Relaxed structures from a DFT study of F on O's site next to interstitial H in Al2O3 (R-3c)

They can include metastable forms, forms that only their symmetry keeps from distorting, and reference structures, such as a clean host or a free molecule. Many lattices were held, and may come from another functional. Learned potentials proposed many of the starting structures, and made any amorphous part.

A supercell with the defect (76 Al, 1 F, 1 H and 113 O atoms, charge -1, net moment 1 μB), relaxed in HSE06:
191
Lattice="4.7596 10.9917 -4.3321 7.1393 -9.6178 -4.3321 -11.8989 -1.374 -4.3321" pbc="T T T"
Al 0 0.008 -11.075
Al -0.003 -2.735 -10.585
Al -2.384 1.375 -10.592
Al 2.379 1.38 -10.591
O 1.654 -2.782 -9.761
O -3.302 -0.01 -9.765
O -0.732 1.269 -9.752
O -3.095 2.887 -9.777
O 1.65 2.867 -9.754
O -0.913 4.126 -9.754
O -3.098 -5.392 -9.748
O -0.923 -4.116 -9.745
O -3.11 -2.863 -9.739
O -0.737 -1.254 -9.747
O 4.033 -1.27 -9.737
O 1.45 0.016 -9.747
O 6.221 -0.025 -9.691
O 4.004 1.252 -9.707
O -3.104 5.391 -9.749
Al -4.751 -5.501 -8.907
Al 0.026 -5.503 -8.91
Al -2.393 -1.366 -8.9
Al 7.15 -1.383 -8.889
Al 2.379 -1.346 -8.901
Al -4.732 2.745 -8.904
Al 4.756 2.746 -8.9
Al 0.005 2.754 -8.908
Al -2.378 6.874 -8.906
Al -4.754 -8.247 -8.429
Al -2.376 -4.119 -8.421
Al 2.372 -4.091 -8.434
Al -4.786 0.026 -8.396
Al -0.007 0.006 -8.427
Al 4.772 -0.003 -8.402
Al 9.519 0.001 -8.425
Al -2.37 4.131 -8.429
Al 2.386 4.129 -8.426
Al -4.766 8.251 -8.434
O -6.541 -0.179 -7.747
O -3.912 1.549 -7.713
O -3.834 -9.614 -7.585
O -6.405 -8.356 -7.591
O -1.644 -8.361 -7.578
O -4.025 -6.759 -7.586
O -6.214 -5.506 -7.588
O -1.466 -5.489 -7.584
O 3.299 -5.488 -7.598
O -4.032 -4.234 -7.582
O 0.724 -4.204 -7.575
O 5.496 -4.236 -7.581
O -6.416 -2.667 -7.588
O -1.665 -2.626 -7.578
O 3.104 -2.631 -7.578
O 7.877 -2.644 -7.574
O -3.859 -1.358 -7.571
O 0.915 -1.363 -7.577
O 5.682 -1.39 -7.569
O 10.438 -1.372 -7.578
O -1.65 -0.11 -7.581
O 3.107 -0.118 -7.58
O 7.877 -0.122 -7.577
O 0.734 1.49 -7.591
O 5.49 1.487 -7.571
O 10.251 1.489 -7.586
O -6.193 2.733 -7.555
O 8.063 2.748 -7.581
O -1.427 2.765 -7.596
O 3.301 2.757 -7.581
O 0.742 4.019 -7.583
O 5.486 4.013 -7.575
O -4.024 4.057 -7.581
O -6.415 5.629 -7.597
O -1.644 5.605 -7.578
O 3.11 5.612 -7.577
O -3.834 6.889 -7.59
O 0.923 6.874 -7.58
O -6.418 8.142 -7.59
O -1.654 8.113 -7.562
O -4.036 9.725 -7.578
O 0.689 -6.703 -7.499
Al 2.376 -6.868 -6.761
Al -7.143 1.317 -6.762
Al -2.366 1.394 -6.758
Al -7.136 -6.873 -6.745
Al -2.373 -6.864 -6.741
Al -4.771 -2.752 -6.728
Al 4.756 -2.757 -6.739
Al 9.529 -2.751 -6.732
Al -0.014 -2.735 -6.739
Al 2.378 1.377 -6.747
Al 7.146 1.364 -6.728
Al 0.01 5.497 -6.738
Al 4.759 5.494 -6.731
Al -4.765 5.558 -6.746
Al -2.406 9.574 -6.692
Al -4.756 -5.497 -6.26
Al 4.761 -5.504 -6.263
Al -7.16 -1.41 -6.301
Al 2.368 -1.378 -6.26
Al 7.143 -1.382 -6.253
Al -9.491 2.74 -6.254
Al 4.76 2.744 -6.258
Al 0.005 2.752 -6.259
Al -2.362 6.865 -6.255
Al 2.385 6.873 -6.256
Al 7.142 6.863 -6.256
Al 2.362 -9.639 -6.241
Al 0 -5.48 -6.243
Al -2.397 -1.352 -6.244
F -5.368 0.726 -6.198
Al -4.712 2.874 -6.225
O -7.889 0.069 -5.482
O 3.807 1.361 -5.458
O -3.012 2.674 -5.458
O -5.507 4.417 -5.452
O 4.028 -9.734 -5.407
O 1.651 -8.127 -5.397
O 6.413 -8.132 -5.418
O -0.93 -6.864 -5.403
O 3.838 -6.867 -5.418
O -3.107 -5.602 -5.416
O 1.655 -5.596 -5.401
O 6.417 -5.61 -5.419
O -5.487 -4.03 -5.411
O -0.738 -4.004 -5.408
O 4.032 -4.018 -5.419
O -8.075 -2.763 -5.424
O 6.22 -2.76 -5.416
O -3.307 -2.743 -5.415
O 1.451 -2.746 -5.409
O -10.258 -1.491 -5.416
O -5.526 -1.544 -5.394
O -0.737 -1.486 -5.414
O 4.024 -1.506 -5.429
O -3.098 0.131 -5.397
O 1.638 0.107 -5.424
O 6.412 0.096 -5.439
O -10.431 1.374 -5.417
O -0.9 1.371 -5.424
O -7.817 2.614 -5.427
O 1.649 2.638 -5.418
O 6.41 2.639 -5.417
O -0.707 4.244 -5.413
O 4.039 4.229 -5.406
O -3.285 5.522 -5.41
O 1.472 5.498 -5.411
O 6.223 5.491 -5.405
O -0.715 6.754 -5.408
O 4.033 6.754 -5.414
O 1.655 8.351 -5.41
O 6.404 8.351 -5.421
O 3.833 9.616 -5.417
H -5.353 2.264 -4.917
Al 4.757 -8.243 -4.576
Al -2.391 -4.114 -4.57
Al 2.379 -4.122 -4.57
Al -9.501 -0.004 -4.589
Al -0.006 0 -4.575
Al 4.742 -0.021 -4.627
Al -4.848 0.052 -4.588
Al -2.362 4.138 -4.575
Al 2.385 4.116 -4.571
Al 4.755 8.242 -4.573
Al 2.376 -6.87 -4.098
Al -0.007 -2.751 -4.091
Al 4.761 -2.764 -4.093
Al -4.77 -2.733 -4.086
Al -2.39 1.374 -4.106
Al 2.377 1.358 -4.101
Al 0.013 5.493 -4.091
Al 4.778 5.486 -4.078
Al -7.088 1.354 -3.99
O 3.105 -2.873 -3.254
O 3.259 -0.048 -3.282
O 3.106 2.854 -3.263
O 3.108 -5.385 -3.249
O 0.918 -4.123 -3.243
O -1.655 -2.857 -3.247
O -4.04 -1.265 -3.24
O 0.714 -1.269 -3.249
O -1.457 0.004 -3.247
O -4.025 1.254 -3.227
O 0.73 1.26 -3.249
O -1.647 2.86 -3.249
O 0.932 4.122 -3.248
O 3.123 5.38 -3.243
O -6.251 -0.064 -3.083
Al -2.393 -1.367 -2.412
Al 2.362 -1.39 -2.414
Al 0.006 2.748 -2.411
Al -0.006 -0.001 -1.928
